Relaxed structures from a DFT study of these cases:
- MoCl5 adsorbed on a full inhibitor layer of 1,2,4-triazole (bound by triazole → C2H3N3*; 2.6 per nm²) on bare Mo(110)
- the reaction MoCl5 → MoCl4* + Cl* at a full inhibitor layer of 1,2,4-triazole (bound by triazole → C2H3N3*; 2.6 per nm²) on bare Mo(110)
- MoCl5 adsorbed on a full inhibitor layer of 1,2,4-triazole (bound by triazole → C2H3N3*; 2.6 per nm²), less one molecule per cell, on bare Mo(110)
- the reaction MoCl5 → MoCl4* + Cl* at a full inhibitor layer of 1,2,4-triazole (bound by triazole → C2H3N3*; 2.6 per nm²), less one molecule per cell, on bare Mo(110)

They can include metastable forms and reference structures, such as a clean host or a free molecule. Learned potentials proposed many of the starting structures, and made any amorphous part.

A slab (C6H9Mo88N9), relaxed in r2SCAN+rVV10 with the first 44 atoms held:
112
Lattice="12.9631 0 0 -6.1003 11.8623 0 0 0 22.5" pbc="T T F"
Mo 6.482 0 6
Mo 9.15 0.539 6
Mo 11.819 1.078 6
Mo 1.525 1.618 6
Mo 4.194 2.157 6
Mo 6.863 2.696 6
Mo 9.532 3.235 6
Mo -0.762 3.774 6
Mo 1.906 4.314 6
Mo 4.575 4.853 6
Mo 7.244 5.392 6
Mo -3.05 5.931 6
Mo -0.381 6.47 6
Mo 2.288 7.01 6
Mo 4.957 7.549 6
Mo 7.625 8.088 6
Mo -2.669 8.627 6
Mo 0 9.166 6
Mo 2.669 9.706 6
Mo 5.338 10.245 6
Mo -4.957 10.784 6
Mo -2.288 11.323 6
Mo 0 0 8.223
Mo 2.669 0.539 8.223
Mo 5.338 1.078 8.223
Mo 8.007 1.618 8.223
Mo 10.676 2.157 8.223
Mo 0.381 2.696 8.223
Mo 3.05 3.235 8.223
Mo 5.719 3.774 8.223
Mo 8.388 4.314 8.223
Mo -1.906 4.853 8.223
Mo 0.763 5.392 8.223
Mo 3.431 5.931 8.223
Mo 6.1 6.47 8.223
Mo 8.769 7.01 8.223
Mo -1.525 7.549 8.223
Mo 1.144 8.088 8.223
Mo 3.813 8.627 8.223
Mo 6.482 9.166 8.223
Mo -3.813 9.706 8.223
Mo -1.144 10.245 8.223
Mo 1.525 10.784 8.223
Mo 4.194 11.323 8.223
Mo 6.874 2.678 10.411
Mo 9.524 3.258 10.44
Mo 1.926 4.294 10.448
Mo 7.258 5.367 10.425
Mo -2.692 8.638 10.432
Mo 2.643 9.727 10.446
Mo -4.954 10.758 10.432
Mo -2.288 11.343 10.441
Mo 6.479 0.011 10.462
Mo 9.163 0.562 10.486
Mo 11.807 1.073 10.472
Mo 1.508 1.608 10.454
Mo 4.197 2.167 10.464
Mo -0.742 3.762 10.457
Mo 4.575 4.867 10.476
Mo -3.017 5.964 10.487
Mo -0.381 6.469 10.484
Mo 2.27 7.03 10.462
Mo 4.943 7.543 10.493
Mo 7.621 8.057 10.45
Mo -0.007 9.168 10.463
Mo 5.356 10.216 10.456
Mo 8.368 4.354 12.511
Mo -3.86 9.751 12.514
Mo 12.939 0.022 12.597
Mo 2.675 0.564 12.584
Mo 5.34 1.089 12.588
Mo 7.986 1.635 12.65
Mo 5.698 3.749 12.619
Mo 0.75 5.437 12.6
Mo 3.771 8.665 12.633
Mo -1.15 10.272 12.584
Mo 1.498 10.769 12.601
Mo 10.656 2.304 12.706
Mo 0.414 2.691 12.688
Mo 2.957 3.178 12.654
Mo 3.379 5.927 12.687
Mo 6.208 6.45 12.672
Mo 8.805 7.003 12.676
Mo -1.548 7.749 12.72
Mo 1.169 8.119 12.706
Mo 6.48 9.169 12.678
Mo 4.124 11.229 12.719
Mo -1.937 4.747 12.8
N 4.177 4.302 13.9
N -0.086 6.929 13.947
N 12.139 1.531 13.953
N 9.287 1.821 14.318
N 4.773 6.454 14.293
N 5.142 8.779 14.323
N -2.903 7.302 14.354
C 5.141 5.106 14.498
C 9.372 0.435 14.614
C 11.854 0.371 14.619
C -0.399 5.761 14.604
C 5.625 7.506 14.639
C -2.848 5.925 14.668
N 4.487 11.657 14.782
N -1.666 5.25 14.859
H 9.166 2.438 15.116
H -3.078 7.938 15.126
H 5.061 9.469 15.068
H 8.582 0.014 15.238
H 0.365 5.291 15.229
H 9.302 5.525 15.276
H 6.492 11.833 15.316
H 5.625 4.825 15.436
H 6.24 7.376 15.528

A slab (C6Cl5H9Mo89N9, net moment 0.9 μB), relaxed in r2SCAN+rVV10 with the first 44 atoms held:
118
Lattice="12.9631 0 0 -6.1003 11.8623 0 0 0 25" pbc="T T F"
Mo 6.482 0 6
Mo 9.15 0.539 6
Mo 11.819 1.078 6
Mo 1.525 1.618 6
Mo 4.194 2.157 6
Mo 6.863 2.696 6
Mo 9.532 3.235 6
Mo -0.762 3.774 6
Mo 1.906 4.314 6
Mo 4.575 4.853 6
Mo 7.244 5.392 6
Mo -3.05 5.931 6
Mo -0.381 6.47 6
Mo 2.288 7.01 6
Mo 4.957 7.549 6
Mo 7.625 8.088 6
Mo -2.669 8.627 6
Mo 0 9.166 6
Mo 2.669 9.706 6
Mo 5.338 10.245 6
Mo -4.957 10.784 6
Mo -2.288 11.323 6
Mo 0 0 8.223
Mo 2.669 0.539 8.223
Mo 5.338 1.078 8.223
Mo 8.007 1.618 8.223
Mo 10.676 2.157 8.223
Mo 0.381 2.696 8.223
Mo 3.05 3.235 8.223
Mo 5.719 3.774 8.223
Mo 8.388 4.314 8.223
Mo -1.906 4.853 8.223
Mo 0.763 5.392 8.223
Mo 3.431 5.931 8.223
Mo 6.1 6.47 8.223
Mo 8.769 7.01 8.223
Mo -1.525 7.549 8.223
Mo 1.144 8.088 8.223
Mo 3.813 8.627 8.223
Mo 6.482 9.166 8.223
Mo -3.813 9.706 8.223
Mo -1.144 10.245 8.223
Mo 1.525 10.784 8.223
Mo 4.194 11.323 8.223
Mo 6.48 -0.001 10.45
Mo 1.508 1.601 10.447
Mo 6.869 2.681 10.4
Mo 9.52 3.262 10.435
Mo -0.739 3.758 10.449
Mo 1.925 4.292 10.444
Mo 7.253 5.377 10.421
Mo -2.675 8.64 10.436
Mo 0.011 9.143 10.444
Mo 2.65 9.73 10.449
Mo -2.287 11.331 10.44
Mo 9.157 0.566 10.491
Mo 11.812 1.062 10.473
Mo 4.179 2.153 10.472
Mo 4.576 4.856 10.474
Mo -3.018 5.968 10.482
Mo -0.372 6.464 10.471
Mo 2.275 7.012 10.451
Mo 4.95 7.554 10.497
Mo 7.628 8.082 10.461
Mo 5.342 10.217 10.452
Mo -4.942 10.758 10.474
Mo 12.892 0.033 12.549
Mo 8.359 4.367 12.512
Mo 5.374 1.117 12.588
Mo 0.398 2.69 12.645
Mo 2.952 3.202 12.627
Mo 5.698 3.797 12.601
Mo 0.74 5.441 12.598
Mo 8.814 6.987 12.631
Mo 3.753 8.655 12.592
Mo -3.848 9.784 12.618
Mo -1.168 10.263 12.629
Mo 1.536 10.814 12.589
Mo 2.668 0.579 12.744
Mo 8.002 1.647 12.661
Mo 10.633 2.335 12.691
Mo 3.367 5.939 12.687
Mo 6.169 6.483 12.664
Mo -1.564 7.658 12.685
Mo 1.143 8.093 12.702
Mo 4.143 11.244 12.736
Mo -1.927 4.732 12.792
Mo 6.465 9.102 12.806
N 12.128 1.547 13.924
N 4.167 4.3 13.885
N -0.12 6.869 13.935
N 9.295 1.916 14.327
N 4.736 6.441 14.289
N -2.91 7.253 14.317
N 4.966 8.769 14.348
C 5.122 5.101 14.5
C 11.799 0.38 14.567
C 9.333 0.535 14.628
C -0.43 5.708 14.614
C -2.871 5.888 14.653
C 5.525 7.527 14.654
Cl 0.494 10.014 14.747
Cl 7.887 9.622 14.778
Mo -1.757 11.301 14.835
N 4.425 11.72 14.79
N -1.697 5.205 14.866
Cl 5.778 1.373 15.055
H 9.148 2.541 15.113
H -3.04 7.923 15.077
H 4.946 9.466 15.089
Cl 2.431 0.856 15.166
H 0.332 5.25 15.249
H 6.452 11.771 15.204
H 8.534 0.142 15.254
H 9.266 5.499 15.251
H 5.593 4.817 15.443
H 6.16 7.434 15.533
Cl -2.31 9.777 16.533
